Relaxed structures: Fm-3m Cu(110) on Pnma Cd2GeAs4(001)

6 cells of Cu(110) on 1 of Cd2GeAs4(001), with [001] along [100]; the film is strained by +1.3% and −2.1% in the plane and +0.1% along its normal. The learned potential PET-MAD placed the film on the substrate, for up to three pairs of terminations. DFT then relaxed up to 6 Å on each side of the interface, with the rest of the substrate held and the rest of the film rigid, and the same atoms of each slab alone.

The interface (32 As, 16 Cd, 60 Cu and 8 Ge atoms), relaxed in r2SCAN+rVV10:
116
Lattice="7.2303 0 0 0 7.4164 0 0 0 50.4" pbc="T T F"
As 0.278 3.783 7.09
As 0.272 7.347 7.087
Cd 2.626 0.001 8.223
Cd 2.626 3.703 8.233
Ge 6.765 1.857 8.396
As 6.484 5.564 8.435
As 4.38 1.853 8.969
As 2.921 5.564 10.139
As 0.808 1.851 10.514
Ge 0.538 5.564 10.546
Cd 4.308 0.211 11.168
Cd 4.314 3.505 11.167
As 6.898 0.083 11.743
As 6.901 3.625 11.741
As 3.29 0.098 13.622
As 3.29 3.61 13.622
Cd 0.666 0.19 14.194
Cd 0.666 3.518 14.194
Ge 4.191 5.562 14.797
As 4.443 1.854 14.868
As 6.555 5.562 15.337
As 0.675 1.854 16.363
As 2.787 5.562 16.831
Ge 3.039 1.854 16.902
Cd 6.564 3.898 17.505
Cd 6.564 7.226 17.505
As 3.94 3.806 18.078
As 3.94 7.318 18.078
As 0.325 3.806 19.987
As 0.325 7.318 19.987
Cd 2.949 3.898 20.559
Cd 2.949 7.226 20.559
Ge 6.654 1.854 21.163
As 6.402 5.562 21.234
As 4.29 1.854 21.702
As 2.94 5.562 22.728
As 0.828 1.854 23.196
Ge 0.576 5.562 23.267
Cd 4.281 0.19 23.87
Cd 4.281 3.518 23.87
As 6.905 0.098 24.443
As 6.905 3.61 24.443
As 3.275 0.087 26.322
As 3.278 3.609 26.324
Cd 0.632 0.11 26.916
Cd 0.635 3.602 26.914
As 4.434 1.846 27.547
Ge 4.244 5.558 27.482
As 6.559 5.562 28.203
As 0.521 1.856 28.993
As 2.686 5.554 29.379
Ge 2.888 1.844 29.463
Cd 6.997 4.005 30.522
Cd 6.993 7.136 30.524
As 3.531 3.768 30.873
As 3.532 7.335 30.881
Cu 1.608 5.588 32.163
Cu 5.345 5.589 32.208
Cu 1.662 0.631 32.276
Cu 5.302 0.652 32.312
Cu 1.662 3.127 32.283
Cu 5.303 3.106 32.315
Cu 7.107 1.879 33.45
Cu 7.104 4.348 33.442
Cu 7.104 6.827 33.443
Cu 3.47 1.877 33.533
Cu 3.46 4.372 33.48
Cu 3.458 6.801 33.479
Cu 1.654 5.586 34.74
Cu 5.28 5.587 34.729
Cu 5.288 0.642 34.772
Cu 1.655 0.651 34.773
Cu 1.655 3.108 34.776
Cu 5.289 3.116 34.774
Cu 3.474 1.88 36.021
Cu 7.083 1.879 36.017
Cu 3.47 4.351 35.993
Cu 7.085 4.357 35.992
Cu 3.47 6.824 35.992
Cu 7.085 6.817 35.991
Cu 1.66 0.645 37.275
Cu 5.281 0.645 37.279
Cu 1.66 3.114 37.276
Cu 5.281 3.114 37.28
Cu 1.665 5.587 37.267
Cu 5.279 5.588 37.262
Cu 3.472 1.88 38.542
Cu 7.087 1.88 38.542
Cu 3.472 4.352 38.542
Cu 7.087 4.352 38.542
Cu 3.472 6.824 38.542
Cu 7.087 6.824 38.542
Cu 1.664 0.644 39.781
Cu 5.28 0.644 39.781
Cu 1.664 3.116 39.781
Cu 5.28 3.116 39.781
Cu 1.664 5.588 39.781
Cu 5.28 5.588 39.781
Cu 3.472 1.881 41.014
Cu 7.087 1.881 41.014
Cu 3.472 4.353 41.014
Cu 7.087 4.353 41.014
Cu 3.472 6.825 41.014
Cu 7.087 6.825 41.014
Cu 1.663 0.641 42.313
Cu 5.278 0.641 42.313
Cu 1.663 3.113 42.313
Cu 5.278 3.113 42.313
Cu 1.663 5.585 42.313
Cu 5.278 5.585 42.313
Cu 3.47 1.875 43.444
Cu 7.085 1.875 43.444
Cu 3.47 4.348 43.444
Cu 7.085 4.348 43.444
Cu 3.47 6.82 43.444
Cu 7.085 6.82 43.444

The slab of Pnma Cd2GeAs4(001) alone (32 As, 16 Cd and 8 Ge atoms), relaxed in r2SCAN+rVV10:
56
Lattice="7.2303 0 0 0 7.4164 0 0 0 38.4" pbc="T T F"
As 0.278 3.783 7.256
As 0.272 7.347 7.253
Cd 2.626 0.001 8.389
Cd 2.626 3.703 8.399
Ge 6.765 1.857 8.562
As 6.484 5.564 8.601
As 4.38 1.853 9.135
As 2.921 5.564 10.305
As 0.808 1.851 10.68
Ge 0.538 5.564 10.712
Cd 4.308 0.211 11.334
Cd 4.314 3.505 11.333
As 6.898 0.083 11.909
As 6.901 3.625 11.907
As 3.29 0.098 13.788
As 3.29 3.61 13.788
Cd 0.666 0.19 14.36
Cd 0.666 3.518 14.36
As 4.443 1.854 15.034
Ge 4.191 5.562 14.963
As 6.555 5.562 15.503
As 0.675 1.854 16.529
As 2.787 5.562 16.997
Ge 3.039 1.854 17.068
Cd 6.564 3.898 17.671
Cd 6.564 7.226 17.671
As 3.94 3.806 18.244
As 3.94 7.318 18.244
As 0.325 3.806 20.153
As 0.325 7.318 20.153
Cd 2.949 3.898 20.725
Cd 2.949 7.226 20.725
Ge 6.654 1.854 21.328
As 6.402 5.562 21.399
As 4.29 1.854 21.868
As 2.94 5.562 22.894
As 0.828 1.854 23.362
Ge 0.576 5.562 23.433
Cd 4.281 0.19 24.036
Cd 4.281 3.518 24.036
As 6.905 0.098 24.609
As 6.905 3.61 24.609
As 3.28 0.098 26.502
As 3.28 3.603 26.501
Cd 0.682 0.254 27.081
Cd 0.682 3.448 27.081
Ge 4.165 5.558 27.677
As 4.397 1.85 27.771
As 6.547 5.559 28.069
As 0.74 1.85 29.323
As 2.867 5.559 29.794
Ge 3.122 1.85 29.884
Cd 6.217 3.742 30.021
Cd 6.216 7.375 30.021
As 3.869 3.796 31.182
As 3.869 7.321 31.183

The strained slab of Fm-3m Cu(110) alone (60 Cu atoms), relaxed in r2SCAN+rVV10:
60
Lattice="7.2303 0 0 0 7.4164 0 0 0 25.6" pbc="T T F"
Cu 1.649 0.645 7.195
Cu 5.264 0.645 7.195
Cu 1.649 3.117 7.195
Cu 5.264 3.117 7.195
Cu 1.649 5.59 7.195
Cu 5.264 5.59 7.195
Cu 3.456 1.882 8.325
Cu 7.071 1.882 8.325
Cu 3.456 4.354 8.325
Cu 7.071 4.354 8.325
Cu 3.456 6.826 8.325
Cu 7.071 6.826 8.325
Cu 1.649 0.646 9.635
Cu 5.264 0.646 9.635
Cu 1.649 3.118 9.635
Cu 5.264 3.118 9.635
Cu 1.649 5.591 9.635
Cu 5.264 5.591 9.635
Cu 3.456 1.882 10.883
Cu 7.071 1.882 10.883
Cu 3.456 4.355 10.883
Cu 7.071 4.355 10.883
Cu 3.456 6.827 10.883
Cu 7.071 6.827 10.883
Cu 1.649 0.646 12.147
Cu 5.264 0.646 12.147
Cu 1.649 3.119 12.147
Cu 5.264 3.119 12.147
Cu 1.649 5.591 12.147
Cu 5.264 5.591 12.147
Cu 3.456 1.882 13.422
Cu 7.071 1.882 13.422
Cu 3.456 4.354 13.422
Cu 7.071 4.354 13.422
Cu 3.456 6.827 13.422
Cu 7.071 6.827 13.422
Cu 1.649 0.647 14.661
Cu 5.264 0.647 14.661
Cu 1.649 3.119 14.661
Cu 5.264 3.119 14.661
Cu 1.649 5.591 14.661
Cu 5.264 5.591 14.661
Cu 3.456 1.884 15.895
Cu 7.071 1.884 15.895
Cu 3.456 4.356 15.895
Cu 7.071 4.356 15.895
Cu 3.456 6.828 15.895
Cu 7.071 6.828 15.895
Cu 1.647 0.644 17.193
Cu 5.263 0.644 17.193
Cu 1.647 3.116 17.193
Cu 5.263 3.116 17.193
Cu 1.647 5.588 17.193
Cu 5.263 5.588 17.193
Cu 3.454 1.878 18.325
Cu 7.069 1.878 18.325
Cu 3.454 4.35 18.325
Cu 7.069 4.35 18.325
Cu 3.454 6.823 18.325
Cu 7.069 6.823 18.325
